Relaxed surfaces of InPdAu6 (I4/mmm)

Miller indices refer to the conventional cell with roughly a = 4.1 Å, c = 17.1 Å. A slab's termination, or an adsorbate's site, needn't be the most stable one. Unless it was free, the lattice is the bulk crystal's, which may come from another functional.

A (114) slab (30 Au, 5 In and 5 Pd atoms), relaxed in r2SCAN:
40
Lattice="5.7417 0 0 2.8708 10.2564 0 0 0 23.9226" pbc="T T F"
In 5.742 5.496 7.086
Au 2.871 0.365 7.172
Au 5.742 0.367 7.229
Au 1.433 2.923 7.178
Au 4.309 2.923 7.178
Au 4.297 8.063 7.203
Au 7.187 8.063 7.203
Pd 2.871 5.436 7.343
Au 1.429 1.31 9.609
Au 4.312 1.31 9.609
In 2.871 3.845 9.581
Pd 5.742 3.838 9.635
Au 4.324 6.386 9.586
Au 7.16 6.386 9.586
Au 2.871 8.921 9.606
Au 5.742 9.021 9.611
Au 5.742 7.306 11.917
Pd 2.871 2.221 11.961
In 5.742 2.221 11.961
Au 1.444 4.772 11.957
Au 4.298 4.772 11.957
Au 2.871 7.392 12.005
Au 4.315 9.926 11.965
Au 7.169 9.926 11.965
In 2.871 0.597 14.341
Pd 5.742 0.603 14.287
Au 1.429 3.132 14.314
Au 4.312 3.132 14.314
Au 2.871 5.677 14.312
Au 5.742 5.777 14.317
Au 4.289 8.313 14.337
Au 7.194 8.313 14.337
Pd 5.742 9.262 16.579
Au 1.433 1.519 16.744
Au 4.309 1.519 16.744
Au 5.742 4.074 16.694
Au 4.316 6.635 16.72
Au 7.167 6.635 16.72
Au 2.871 4.076 16.75
In 2.871 9.202 16.836

A (116) slab (72 Au, 12 In and 12 Pd atoms), relaxed in r2SCAN:
96
Lattice="5.7417 0 0 0 24.1994 0 0 0 26.4386" pbc="T T F"
In 2.871 6.32 7.299
Pd 0 6.401 7.491
Au 1.44 8.811 7.754
Au 4.302 8.811 7.754
Au 1.434 20.982 7.9
Au 4.308 20.982 7.9
Au 2.871 23.417 8.123
Au 0 11.207 8.231
Au 2.871 11.225 8.165
Au 0 23.395 8.183
Au 1.442 1.605 8.601
Au 4.299 1.605 8.601
Au 1.429 13.631 8.625
Au 4.313 13.631 8.625
In 0 4.014 8.821
In 0 16.096 8.962
Pd 2.871 4.046 9.085
Pd 2.871 15.962 9.236
Au 1.458 18.504 9.364
Au 4.284 18.504 9.364
Au 1.445 6.483 9.825
Au 4.296 6.483 9.825
Au 0 8.976 10.29
Au 2.871 9.056 10.325
Au 0 20.902 10.305
Au 2.871 20.986 10.309
Au 1.439 23.555 10.722
Au 4.302 23.555 10.722
Au 1.43 11.542 10.772
Au 4.311 11.542 10.772
In 2.871 1.886 11.109
Pd 0 1.816 11.199
In 2.871 14.03 11.184
Pd 0 14.01 11.26
Au 1.416 4.323 11.616
Au 4.325 4.323 11.616
Au 1.41 16.552 11.576
Au 4.331 16.552 11.576
Au 2.871 6.873 12.244
Au 2.871 18.918 12.179
Au 0 6.972 12.34
Au 0 19.016 12.311
Au 1.446 9.475 12.8
Au 4.296 9.475 12.8
Au 1.451 21.467 12.764
Au 4.29 21.467 12.764
Pd 2.871 11.988 13.238
In 0 23.988 13.184
Pd 2.871 23.99 13.2
In 0 11.99 13.255
Au 1.446 2.302 13.638
Au 4.296 2.302 13.638
Au 1.451 14.51 13.675
Au 4.29 14.51 13.675
Au 0 4.806 14.099
Au 0 16.961 14.127
Au 2.871 4.904 14.195
Au 2.871 17.059 14.259
Au 1.416 7.455 14.823
Au 4.325 7.455 14.823
Au 1.41 19.425 14.863
Au 4.331 19.425 14.863
Pd 0 9.962 15.24
Pd 0 21.968 15.179
In 2.871 9.892 15.33
In 2.871 21.947 15.254
Au 1.43 0.236 15.667
Au 4.311 0.236 15.667
Au 1.439 12.423 15.716
Au 4.302 12.423 15.716
Au 2.871 2.722 16.114
Au 0 2.802 16.148
Au 2.871 14.991 16.13
Au 0 15.076 16.134
Au 1.445 5.295 16.614
Au 4.296 5.295 16.614
Au 1.458 17.474 17.074
Au 4.284 17.474 17.074
Pd 2.871 20.016 17.203
Pd 2.871 7.732 17.354
In 0 19.881 17.476
In 0 7.764 17.618
Au 1.442 10.173 17.838
Au 4.299 10.173 17.838
Au 1.429 22.346 17.813
Au 4.313 22.346 17.813
Au 0 0.571 18.208
Au 2.871 0.553 18.274
Au 0 12.582 18.256
Au 2.871 12.56 18.315
Au 1.434 14.995 18.539
Au 4.308 14.995 18.539
Au 1.44 2.967 18.685
Au 4.302 2.967 18.685
Pd 0 5.377 18.947
In 2.871 5.458 19.14

A (001) slab (12 Au, 2 In and 2 Pd atoms), relaxed in r2SCAN with the first 8 atoms held:
16
Lattice="4.06 0 0 0 4.06 0 0 0 29.2505" pbc="T T F"
In 0 0 11.479
Pd 2.03 2.03 11.479
Au 2.03 0 13.582
Au 0 2.03 13.582
Au 2.03 2.03 15.669
Au 0 0 15.789
Au 2.03 0 17.876
Au 0 2.03 17.876
Au 0 0 7.245
Au 2.03 2.03 7.32
Au 2.03 0 9.396
Au 0 2.03 9.396
Pd 0 0 19.981
In 2.03 2.03 19.957
Au 2.03 0 22.02
Au 0 2.03 22.02

A (112) slab (48 Au, 8 In and 8 Pd atoms), relaxed in r2SCAN:
64
Lattice="5.7417 0 0 0 17.9409 0 0 0 25.2579" pbc="T T F"
Au 0 11.893 7.42
Au 2.871 11.935 7.451
Au 1.45 9.546 7.913
Au 4.291 9.546 7.913
Au 1.437 0.583 7.996
Au 4.304 0.583 7.996
In 0 16.126 8.364
In 0 7.203 8.454
Pd 2.871 7.266 8.723
Pd 2.871 16.175 8.689
Au 1.431 13.759 9.041
Au 4.311 13.759 9.041
Au 1.442 4.885 9.091
Au 4.3 4.885 9.091
Au 2.871 2.433 9.573
Au 0 2.467 9.567
Au 2.871 11.152 10.121
Au 0 11.261 10.14
Au 1.411 8.707 10.719
Au 4.331 8.707 10.719
Au 1.427 17.68 10.652
Au 4.315 17.68 10.652
Pd 0 15.199 11.159
In 2.871 15.157 11.224
In 2.871 6.271 11.285
Pd 0 6.275 11.426
Au 1.42 3.773 11.781
Au 4.321 3.773 11.781
Au 1.435 12.828 11.986
Au 4.307 12.828 11.986
Au 0 1.302 12.482
Au 2.871 1.381 12.475
Au 0 10.129 12.783
Au 2.871 10.208 12.776
Au 1.436 16.623 13.272
Au 4.306 16.623 13.272
Au 1.451 7.737 13.477
Au 4.291 7.737 13.477
Pd 2.871 5.235 13.832
In 0 5.239 13.972
In 0 14.293 14.034
Pd 2.871 14.251 14.099
Au 1.46 2.803 14.539
Au 4.282 2.803 14.539
Au 1.444 11.77 14.606
Au 4.298 11.77 14.606
Au 2.871 0.249 15.118
Au 0 0.358 15.137
Au 2.871 9.043 15.691
Au 0 9.077 15.685
Au 1.429 6.625 16.167
Au 4.312 6.625 16.167
Au 1.44 15.692 16.217
Au 4.301 15.692 16.217
Pd 0 4.244 16.535
Pd 0 13.276 16.569
In 2.871 4.307 16.803
In 2.871 13.325 16.894
Au 1.42 1.964 17.345
Au 4.321 1.964 17.345
Au 1.434 10.927 17.262
Au 4.308 10.927 17.262
Au 0 17.515 17.807
Au 2.871 17.557 17.838
